Relaxed structures from a DFT study of interstitial H near the interface of amorphous Al2O3 on amorphous InGa3Zn2O8

They can include metastable forms and reference structures, such as a clean host or a free molecule. Learned potentials proposed many of the starting structures, and made any amorphous part.

A periodic cell (Al104Ga60HIn20O316Zn40, charge -1), relaxed in HSE06:
541
Lattice="11 11 0 -11 11 0 0 0 25.3497" pbc="T T T"
Ga -2.631 3.933 0.216
O -3.139 9.357 0.225
O 7.86 9.354 0.228
Ga -2.632 14.933 0.216
O 0.28 9.898 0.271
O 0.273 20.894 0.271
In 2.527 3.898 0.397
In 2.527 14.888 0.388
O -5.38 7.183 0.721
O 5.613 7.189 0.721
Zn -3.472 11.303 0.692
Zn 7.522 11.297 0.687
Zn -7.417 11.691 0.668
Zn 3.592 11.681 0.669
Ga -1.419 9.082 0.922
Ga -5.461 16.238 0.95
Ga 5.539 16.231 0.938
Ga -1.422 20.078 0.926
Ga 3.435 7.332 0.989
Ga 3.425 18.321 0.975
O -2.056 5.486 1.144
O 3.681 5.464 1.122
O 3.681 16.456 1.109
In -0.028 6.188 1.234
O 1.508 7.714 1.18
O -5.224 14.187 1.195
O 5.78 14.176 1.189
O -2.064 16.488 1.151
In -0.034 17.183 1.236
O 1.502 18.708 1.174
O -2.022 2.855 1.594
Zn -0.072 2.88 1.649
O -2.012 13.858 1.59
O 0.334 0.99 1.726
O -7.728 10.131 1.739
O 3.28 10.126 1.749
O 0.338 11.989 1.732
O -8.04 13.311 1.674
O 2.965 13.305 1.671
Zn -0.065 13.877 1.653
Zn -9.567 9.691 1.88
Zn 1.436 9.7 1.883
O -2.02 10.541 2.132
O 8.976 10.536 2.142
O 6.276 11.347 2.187
O -4.718 11.359 2.191
O 0.729 4.484 2.345
O -1.126 7.798 2.326
O -1.127 18.796 2.333
O 0.726 15.484 2.35
Ga -4.952 13.105 2.614
Ga 6.044 13.092 2.607
O -7.077 7.816 2.731
O -5.014 5.503 2.773
Zn -2.695 6.412 2.768
O 3.925 7.82 2.757
O -5.017 16.515 2.788
Zn -2.702 17.415 2.774
O -3.753 8 3.091
O 7.243 8 3.114
Ga -0.72 11.387 3.135
Ga 10.288 11.382 3.127
Zn -2.323 3.665 3.275
Ga -5.39 7.288 3.28
Ga 5.607 7.291 3.322
Zn -2.303 14.682 3.268
Ga -7.156 9.889 3.446
Ga 3.847 9.882 3.461
In -3.713 10.007 3.462
In 7.284 10.009 3.469
Ga -8.175 13.029 3.458
Ga 2.825 13.024 3.455
O 0.375 9.846 3.589
O 0.375 20.842 3.592
O 0.953 6.74 3.893
O 7.282 13.428 3.934
O -6.346 13.546 3.859
O -3.708 13.462 3.921
O 4.655 13.537 3.854
Zn -6.225 15.581 3.916
Zn 4.777 15.574 3.904
O 0.952 17.735 3.896
Ga -0.287 8.088 3.956
Ga -0.286 19.083 3.965
Ga 1.261 4.828 4.075
O -8.134 11.366 4.135
O 2.867 11.364 4.14
Ga 1.259 15.824 4.081
O -0.995 1.823 4.286
O -2.314 5.232 4.3
Zn 2.804 7.144 4.311
O -0.99 12.845 4.282
O -2.307 16.242 4.309
Zn 2.813 18.135 4.277
O -5.583 9.751 4.366
O 5.418 9.754 4.389
O 1.759 2.965 4.578
O 1.762 13.962 4.576
O 3.099 5.215 4.663
O 3.103 16.21 4.656
O -2.367 10.684 4.923
O -8.043 8.919 4.993
O 2.958 8.927 5.024
O 8.616 10.659 4.957
O -5.872 7.211 5.111
Zn -9.396 10.337 5.119
Zn 1.597 10.347 5.12
O 5.128 7.216 5.152
Ga -2.7 12.526 5.198
Ga 8.305 12.505 5.214
O -0.975 8.029 5.626
Ga 5.48 13.446 5.56
Ga -5.537 13.455 5.572
O -5.098 15.258 5.627
O 5.905 15.251 5.611
O -0.951 19.025 5.646
O 0.517 4.709 5.813
O 0.527 15.704 5.826
Zn -0.304 2.919 5.863
Ga -6.385 8.843 5.938
Zn -0.303 13.913 5.878
Ga 4.616 8.849 5.974
O -4.369 12.145 6.076
O 6.643 12.152 6.122
In -3.197 4.976 6.204
In -3.192 15.971 6.212
Zn 4.808 5.862 6.431
Zn 4.803 16.865 6.394
O -2.248 2.852 6.49
In 2.429 3.877 6.528
O -2.256 13.858 6.493
In 2.44 14.86 6.521
Zn -0.255 6.347 6.583
Zn -0.24 17.339 6.612
In -1.874 9.591 6.686
In 9.1 9.552 6.708
O 0.578 10.308 6.701
O 4.05 13.442 6.738
O 0.629 21.297 6.727
O -6.963 13.451 6.751
O -6.463 10.435 6.957
O 4.552 10.437 6.996
O -3.894 9.181 7.197
O 7.087 9.154 7.24
Ga -4.697 10.816 7.357
Ga 6.323 10.811 7.396
O 0.95 2.499 7.45
O -1.812 5.718 7.458
O 1.319 7.086 7.468
O 0.964 13.486 7.457
O -1.816 16.729 7.468
O 1.317 18.07 7.538
O -4.686 6.012 7.624
O 3.609 5.103 7.736
O -6.768 8.041 7.736
O 3.633 16.091 7.721
O -4.692 17.002 7.668
O 4.224 8.046 7.79
Ga 0.857 8.772 7.794
Zn -9.5 11.642 7.769
Zn 1.49 11.606 7.798
Ga 0.873 19.773 7.829
O -2.11 11.272 8.048
O 8.826 11.251 8.068
Ga 4.45 12.926 8.449
O -0.888 8.882 8.488
Ga -6.554 12.917 8.46
In -2.943 13.216 8.493
In 8.039 13.216 8.475
O -0.883 19.898 8.501
Ga -7.125 9.78 8.639
Zn 2.866 6.71 8.697
In -4.808 7.821 8.743
Ga 3.871 9.786 8.669
O -4.864 12.169 8.668
O 6.127 12.166 8.705
Zn 2.912 17.719 8.704
In 6.178 7.807 8.806
O 2.044 9.55 8.909
O -7.843 11.711 8.862
O 3.164 11.743 8.895
Ga 5.448 15.838 8.926
O -3.878 3.996 9.039
O -8.921 9.46 8.987
Ga -5.537 15.827 8.972
O -3.865 14.988 9.085
Ga 0.368 2.748 9.236
Zn -2.213 5.13 9.233
Ga 0.381 13.771 9.234
Zn -2.199 16.145 9.252
O -1.362 3.208 9.526
O -1.341 14.236 9.52
O 0.258 0.86 9.648
O -5.492 9.692 9.568
O 5.492 9.697 9.632
Ga -1.366 10.925 9.748
O 0.284 11.887 9.686
O -6.523 14.299 9.657
O 4.498 14.306 9.652
O 1.599 3.989 9.814
Ga 9.601 10.93 9.762
O 1.635 14.983 9.834
O -6.139 6.304 9.932
Ga -1.502 7.911 9.925
Ga -1.48 18.924 9.944
O 4.881 6.29 9.989
O -3.217 7.299 9.95
O -3.183 18.276 9.964
O -0.922 6.238 10.339
O -0.842 17.267 10.323
Zn -9.063 11.041 10.371
Zn 1.952 11.082 10.387
Zn -4.647 11.201 10.542
O -2.729 12.007 10.514
O 2.079 6.969 10.597
Zn 6.301 11.244 10.576
O 8.224 12 10.556
O 2.251 17.943 10.725
Ga 3.062 3.377 10.831
Ga 3.095 14.358 10.832
O -1.207 9.477 10.985
O -1.199 20.492 11.002
In 0.757 5.437 11.167
In 0.806 16.452 11.188
O 2.991 9.82 11.353
O -7.973 9.893 11.424
O -8.665 12.784 11.442
O 2.453 12.778 11.544
In -1.875 2.592 11.67
Zn -3.215 6.311 11.735
In -1.864 13.581 11.673
Ga 4.355 17.412 11.726
Ga 4.457 6.337 11.804
Zn -3.154 17.317 11.768
Ga 2.207 8.294 11.898
O -0.038 3.562 11.984
O 3.49 4.715 12.028
O -5.54 11.979 12.01
O -0.002 14.553 11.969
O 3.539 15.682 12.045
Ga 2.25 19.374 11.979
O -2.808 4.458 12.148
O 5.331 12.025 12.078
O -2.727 15.477 12.147
O -4.974 6.929 12.378
O 6.092 6.932 12.404
Zn 3.699 11.146 12.564
Zn -7.313 11.386 12.557
O -0.709 1.131 12.844
Ga 1.076 1.599 12.837
Ga -1.159 9.083 12.835
O -0.684 12.128 12.842
Ga 1.1 12.577 12.844
O -2.522 7.833 12.941
Ga -1.132 20.118 12.86
O 3.499 7.473 12.97
O 0.636 8.332 12.992
O 3.5 18.488 13.04
O -2.493 18.869 12.952
O 0.642 19.34 13.018
O 0.613 5.662 13.277
O 0.614 16.661 13.295
Ga 6.188 12.868 13.429
Ga -4.929 12.971 13.411
H -7.03 13.216 13.376
Ga -4.289 8.239 13.527
O -9.066 11.115 13.53
O 1.99 11.095 13.538
Ga 6.752 8.247 13.554
O -2.994 13.119 13.597
O 8.027 13.125 13.625
Al 0.051 4.075 13.697
O 5.992 14.676 13.691
O -4.946 14.794 13.709
Zn -6.984 14.866 13.716
Al 0.06 15.06 13.682
Al -3.177 4.095 13.84
O -4.401 10.017 13.804
O 6.567 10.038 13.794
Al -3.142 15.093 13.83
Zn 4.129 15.179 13.78
O 1.296 2.902 14.091
O 1.305 13.885 14.087
Al 0.721 7.065 14.275
Al 0.706 18.066 14.3
O -1.278 10.037 14.397
O 9.722 10.044 14.439
O -1.454 4.047 14.603
Ga -1.571 11.974 14.57
Ga 9.46 11.967 14.598
O -1.431 15.011 14.605
O -3.492 5.613 14.798
Al 3.759 7.465 14.805
O -3.442 16.627 14.785
Al -7.253 7.512 14.872
O 4.201 5.658 14.973
O -5.211 7.616 15.103
O 5.768 7.583 15.074
O -7.632 9.323 15.106
O 3.371 9.283 15.084
Al -8.987 10.504 15.149
O 5.531 12.361 15.131
O 4.22 16.717 15.053
Al 2.026 10.479 15.166
O -5.395 12.398 15.178
O 2.105 6.789 15.271
O -0.66 7.297 15.307
Al 6.498 10.841 15.332
Al -4.479 10.865 15.308
O 2.095 17.784 15.289
O -0.666 18.301 15.349
O 3.324 14.438 15.511
Al -5.107 16.72 15.535
Al -5.103 5.802 15.641
O 3.265 3.434 15.652
Al -2.213 6.503 15.737
Al -2.229 17.517 15.779
O -0.439 1.918 15.895
Al 1.513 2.547 15.87
Al 2.6 5.136 15.899
Al -1.035 9.016 15.892
O -2.878 11.361 15.924
O 8.088 11.382 15.915
O -0.431 12.909 15.895
Al 1.471 13.521 15.859
Al 2.58 16.129 15.904
Al -1.036 20.016 15.948
O 0.682 9.671 16.046
O 2.32 11.97 16.049
O 0.695 20.673 16.047
O -2.695 8.23 16.097
O -8.687 11.967 16.07
O -2.728 19.245 16.089
O 0.855 4.296 16.156
Al -6.19 13.695 16.199
Al 4.825 13.708 16.175
O 0.893 15.285 16.151
Al -1.098 3.591 16.401
Al -1.118 14.57 16.402
O -5.225 9.825 16.51
O 5.757 9.793 16.508
O -5.144 15.118 16.487
O 5.865 15.133 16.49
Al -4.373 8.237 16.729
Al 6.583 8.184 16.726
Al -6.895 9.399 16.728
Al 4.09 9.355 16.716
O -1.951 5.196 16.935
O -1.94 16.181 16.941
O -2.831 2.882 16.953
O -6.909 7.679 16.996
O 4.124 7.652 17.021
O -2.83 13.878 16.959
O -4.236 17.356 17.138
O -4.252 6.39 17.177
Al -3.608 4.423 17.361
Al -3.621 15.427 17.351
Al -2.937 12.218 17.48
Al 8.06 12.224 17.477
O 2.698 5.34 17.642
O 2.939 10.2 17.624
O 2.717 16.326 17.641
O -8.046 10.209 17.668
O -6.607 12.932 17.694
O 4.396 12.948 17.666
O 1.619 2.537 17.836
Al 1.18 9.625 17.781
O 1.633 13.53 17.818
Al 1.201 20.634 17.773
Al -8.238 12.034 17.94
Al 2.767 12.026 17.922
O -0.735 20.122 18.106
O -0.62 3.474 18.236
Al 1.246 4.364 18.225
Al 2.957 7.001 18.165
O 1.49 7.967 18.241
O -0.714 9.122 18.151
O -0.604 14.466 18.228
Al 1.254 15.353 18.226
Al 2.948 18.003 18.154
O 1.48 18.97 18.237
O -4.361 11.624 18.342
O 6.628 11.616 18.32
O 6.899 8.52 18.451
O -4.078 8.551 18.46
O -1.545 11.824 18.502
O 9.449 11.827 18.495
Al 0.014 1.82 18.569
O 0.194 5.753 18.59
O -10.033 11.202 18.613
O 0.981 11.205 18.61
Al 0.021 12.811 18.565
O 0.205 16.746 18.584
Al -3.665 6.85 18.925
Al -1.444 16.065 18.948
Al -3.669 17.826 18.913
Al -0.167 18.444 18.949
Al -1.447 5.072 18.965
Al -0.164 7.451 18.964
O -3.408 4.789 19.082
O -1.926 6.877 19.099
O -3.412 15.789 19.077
O -1.924 17.871 19.073
Al -5.77 12.552 19.228
Al 5.232 12.551 19.209
Al 9.554 10.256 19.342
Al -4.525 10.077 19.385
Al 6.469 10.059 19.364
Al -1.447 10.258 19.36
O -6.174 9.367 19.67
O 4.818 9.362 19.661
O -7.51 11.931 19.696
O 3.505 11.924 19.666
O 3.555 6.826 19.796
O 3.556 17.829 19.782
O 1.947 4.269 20.039
O 1.954 15.262 20.033
O 6.051 6.446 20.09
O -4.946 6.453 20.092
O -4.949 13.921 20.137
O 6.05 13.92 20.126
O -2.946 10.065 20.232
O 8.052 10.052 20.206
O 0.551 1.89 20.285
O 0.56 12.891 20.279
Al -9.932 11.147 20.49
Al 1.07 11.148 20.494
Al -4.768 15.708 20.517
Al 6.236 15.71 20.512
Al -5.999 7.84 20.645
Al 4.999 7.837 20.642
O -8.816 9.736 20.6
O 2.189 9.743 20.601
O -5.171 11.475 20.636
O 5.831 11.472 20.619
O -1.137 4.713 20.689
O 0.276 7.5 20.684
Al -7.145 10.461 20.686
Al 3.863 10.465 20.678
O -1.14 15.713 20.678
O 0.267 18.502 20.672
Al 3.017 5.493 20.792
O -0.479 10.334 20.797
Al 3.019 16.494 20.78
O -0.483 21.327 20.785
Al 1.398 3.059 21.217
Al 1.4 14.06 21.217
O 4.446 4.604 21.381
O 4.449 15.608 21.375
Al 0.138 5.828 21.529
Al 1.82 8.145 21.533
Al -4.337 12.837 21.48
Al 6.662 12.832 21.47
Al 0.131 16.83 21.516
Al 1.814 19.142 21.526
O -4.664 8.581 21.639
O 6.335 8.583 21.628
O 1.896 6.253 21.921
O -7.321 8.212 21.889
O 3.681 8.218 21.892
Al -3.303 9.568 21.896
Al 7.697 9.567 21.877
O 1.89 17.252 21.903
O -3.735 4.883 22.03
O 8.335 13.349 21.977
O -2.664 13.35 21.983
O -3.734 15.882 22.032
Al -2.048 4.22 22.146
Al -2.045 15.224 22.145
O -8.237 13.452 22.244
O 2.767 13.454 22.239
O -9.904 11.377 22.288
O 1.1 11.386 22.292
O 0.512 3.995 22.389
O 0.507 14.994 22.385
O -6.997 10.937 22.486
O 4.008 10.944 22.477
Al -0.285 10.171 22.601
Al -6.789 14.389 22.647
Al 4.216 14.391 22.64
Al -0.29 21.166 22.593
O -1.816 9.056 22.728
O -1.821 20.054 22.718
O -1.118 6.037 22.777
O 7.2 11.09 22.849
O -5.295 13.458 22.844
O 5.707 13.456 22.835
O -1.123 17.038 22.766
O -3.801 11.091 22.864
O 0.9 8.817 23.042
Al -8.435 11.829 23.036
Al 2.571 11.832 23.037
O 0.891 19.809 23.036
Al -4.35 5.774 23.438
O -5.919 6.402 23.446
O 5.081 6.402 23.442
Al -4.352 16.771 23.44
Al -1.669 7.474 23.548
Al -6.707 7.924 23.482
Al 4.292 7.922 23.485
Al -5.535 10.81 23.519
Al 5.468 10.807 23.509
Al 8.519 12.35 23.455
Al -2.48 12.352 23.462
Al -1.673 18.474 23.543
O -1.678 3.78 23.938
O -0.975 11.478 23.879
O 10.022 11.473 23.872
O -1.676 14.786 23.94
O -3.34 7.109 24.035
O -3.342 18.108 24.035
Al 0.088 3.978 24.056
O 5.458 9.153 24.15
Al 0.089 14.977 24.055
O -5.545 9.153 24.156
O -6.898 14.483 24.409
O 4.107 14.479 24.403
O 2.964 8.029 24.643
O 2.958 19.024 24.634
O -8.851 11.567 24.692
O 2.158 11.568 24.694
O -4.305 4.585 24.824
Al 1.13 8.39 24.781
Al -5.238 13.596 24.762
Al 5.766 13.589 24.755
O -4.307 15.588 24.829
Al 1.121 19.385 24.776
O -5.827 11.866 24.901
O 5.176 11.86 24.894
O -3.419 12.912 24.864
O 7.582 12.904 24.859
O 0.969 5.152 25.013
O -0.661 7.707 24.993
O 0.968 16.152 25.013
O -0.668 18.703 24.991
O 0.554 2.6 25.061
Al -4.35 8.189 25.055
Al 6.649 8.188 25.053
O 0.564 13.601 25.06
Al 0.436 0.755 25.209
Al 0.442 11.756 25.213
